Relaxed structures: P42/mnm MoO2(100) on P3121 AlPO4(10-10)

4 cells of MoO2(100) on 1 of AlPO4(10-10), with [010] along [1-210]; the film is strained by +0.6% and −0.4% in the plane and −0.2% along its normal. The learned potential PET-MAD placed the film on the substrate, for up to three pairs of terminations. DFT then relaxed up to 6 Å on each side of the interface, with the rest of the substrate held and the rest of the film rigid, and the same atoms of each slab alone.

The interface (15 Al, 20 Mo, 100 O and 15 P atoms), relaxed in r2SCAN+rVV10:
150
Lattice="4.8919 0 0 0 10.8831 0 0 0 50.4" pbc="T T F"
O 4.5 2.461 7.012
O 2.451 1.32 8.05
P 3.928 1.812 8.177
O 4.664 0.504 8.684
Al 1.43 0.247 8.852
O 3.707 8.447 9.387
O 3.943 2.711 9.481
O 1.906 10.123 10.113
P 2.846 8.904 10.472
Al 3.436 2.731 11.076
O 1.879 7.85 11.058
O 1.774 2.127 11.248
O 3.637 9.487 11.717
O 3.629 4.21 11.901
O 4.44 1.387 12.197
O 4.465 6.528 12.302
P 1.083 1.711 12.548
Al 1.153 7.257 12.479
P 3.583 5.421 12.85
Al 3.459 10.724 12.855
O 2.152 5.903 13.038
O 1.815 0.494 13.105
O 1.104 2.861 13.535
O 1.078 8.542 13.695
O 4.102 4.93 14.206
O 4.196 10.214 14.342
Al 0.189 3.628 14.823
P 0.192 9.069 14.823
O 4.196 7.925 15.305
O 4.102 2.325 15.441
O 1.083 9.581 15.948
O 1.154 4.297 16.098
O 2.153 1.303 16.566
O 1.988 6.586 16.58
P 3.573 1.814 16.776
Al 3.575 7.255 16.778
Al 1.129 0 17.105
P 1.127 5.442 17.107
O 4.434 0.669 17.303
O 4.599 5.953 17.317
O 3.6 2.959 17.785
O 3.529 8.558 17.935
O 1.656 4.93 18.442
O 1.75 10.214 18.578
Al 2.635 3.628 19.06
P 2.638 9.069 19.06
O 1.75 7.925 19.541
O 1.656 2.325 19.677
O 3.529 9.581 20.185
O 3.6 4.297 20.335
O 4.599 1.303 20.802
O 4.434 6.586 20.816
P 1.127 1.814 21.012
Al 1.129 7.255 21.015
Al 3.575 0 21.341
P 3.573 5.442 21.344
O 1.988 0.669 21.54
O 2.153 5.953 21.554
O 1.154 2.959 22.021
O 1.083 8.558 22.171
O 4.102 4.93 22.679
O 4.196 10.214 22.815
Al 0.189 3.628 23.296
P 0.192 9.069 23.296
O 4.196 7.925 23.778
O 4.102 2.325 23.914
O 1.073 9.604 24.427
O 1.191 4.294 24.531
O 1.875 6.684 24.76
O 2.175 1.36 25.153
Al 3.478 7.312 25.226
P 3.613 1.85 25.293
P 1.198 5.506 25.444
Al 1.164 0.002 25.651
O 4.471 0.705 25.804
O 4.546 5.829 25.757
O 3.715 3.044 26.253
O 3.253 8.358 26.532
O 1.958 5.155 26.706
Al 3.606 4.602 26.976
O 1.726 10.189 27.111
P 2.222 8.823 27.62
O 1.079 7.799 27.788
O 4.498 4.886 28.381
O 2.824 8.839 29.002
O 2.565 5.995 29.346
Al 1.594 7.456 29.604
P 3.943 5.468 29.732
O 4.83 6.676 30.158
O 3.946 4.374 30.753
O 0.705 2.391 31.035
O 0.842 10.717 31.22
O 1.716 8.014 31.278
O 1.506 5.208 31.653
Mo 0.472 3.839 32.248
Mo 0.548 6.783 32.431
Mo 0.517 9.216 32.418
Mo 0.526 1.216 32.527
O 4.149 2.537 33.252
O 4.284 5.257 33.272
O 4.231 10.682 33.274
O 4.202 7.996 33.365
O 1.73 3.834 33.727
O 1.875 1.162 33.751
O 1.761 9.339 33.761
O 1.835 6.689 33.856
Mo 2.901 2.69 34.834
Mo 2.911 5.134 34.755
Mo 2.93 10.571 34.831
Mo 2.901 8.102 34.864
O 3.963 1.183 35.785
O 3.953 6.62 35.789
O 4.033 3.91 35.863
O 4.047 9.358 35.891
O 1.566 2.555 36.22
O 1.559 5.245 36.192
O 1.562 8.008 36.243
O 1.564 10.7 36.213
Mo 0.483 1.187 37.26
Mo 0.483 3.908 37.26
Mo 0.483 6.629 37.26
Mo 0.483 9.35 37.26
O 4.323 2.548 38.352
O 4.323 5.269 38.352
O 4.323 7.989 38.352
O 4.323 10.71 38.352
O 1.866 1.185 38.673
O 1.866 3.906 38.673
O 1.866 6.626 38.673
O 1.866 9.347 38.673
Mo 2.949 2.545 39.676
Mo 2.949 5.266 39.676
Mo 2.949 7.987 39.676
Mo 2.949 10.707 39.676
O 3.999 1.186 40.837
O 3.999 3.907 40.837
O 3.999 6.628 40.837
O 3.999 9.348 40.837
O 1.633 2.549 41.239
O 1.633 5.27 41.239
O 1.633 7.991 41.239
O 1.633 10.711 41.239
Mo 0.469 1.187 42.092
Mo 0.469 3.907 42.092
Mo 0.469 6.628 42.092
Mo 0.469 9.349 42.092
O 0.282 2.548 43.421
O 0.282 5.269 43.421
O 0.282 7.989 43.421
O 0.282 10.71 43.421

The strained slab of P42/mnm MoO2(100) alone (20 Mo and 40 O atoms), relaxed in r2SCAN+rVV10:
60
Lattice="4.8919 0 0 0 10.8831 0 0 0 25.6" pbc="T T F"
O 0.736 2.515 6.708
O 0.739 5.306 6.707
O 0.737 7.956 6.708
O 0.735 10.747 6.706
Mo 0.41 3.912 7.985
Mo 0.409 9.354 7.984
Mo 0.45 1.189 8.08
Mo 0.45 6.63 8.081
O 4.064 2.559 8.744
O 4.064 5.262 8.743
O 4.064 8.001 8.744
O 4.065 10.704 8.745
O 1.688 3.911 9.295
O 1.689 9.352 9.295
O 1.809 1.189 9.366
O 1.809 6.631 9.366
Mo 2.862 2.686 10.406
Mo 2.861 5.135 10.408
Mo 2.863 8.128 10.406
Mo 2.861 10.576 10.408
O 3.929 1.19 11.341
O 3.929 6.631 11.341
O 4.023 3.91 11.427
O 4.023 9.351 11.427
O 1.533 2.566 11.788
O 1.534 5.252 11.788
O 1.533 8.008 11.788
O 1.533 10.694 11.788
Mo 0.447 1.189 12.836
Mo 0.447 3.91 12.836
Mo 0.447 6.631 12.836
Mo 0.447 9.351 12.836
O 4.286 2.549 13.929
O 4.286 5.27 13.929
O 4.286 7.991 13.929
O 4.286 10.712 13.929
O 1.829 1.187 14.25
O 1.829 3.907 14.25
O 1.829 6.628 14.25
O 1.829 9.349 14.25
Mo 2.913 2.547 15.253
Mo 2.913 5.267 15.253
Mo 2.913 7.988 15.253
Mo 2.913 10.709 15.253
O 3.962 1.188 16.413
O 3.962 3.908 16.413
O 3.962 6.629 16.413
O 3.962 9.35 16.413
O 1.596 2.551 16.816
O 1.596 5.271 16.816
O 1.596 7.992 16.816
O 1.596 10.713 16.816
Mo 0.432 1.188 17.669
Mo 0.432 3.909 17.669
Mo 0.432 6.63 17.669
Mo 0.432 9.351 17.669
O 0.245 2.549 18.997
O 0.245 5.27 18.997
O 0.245 7.991 18.997
O 0.245 10.712 18.997
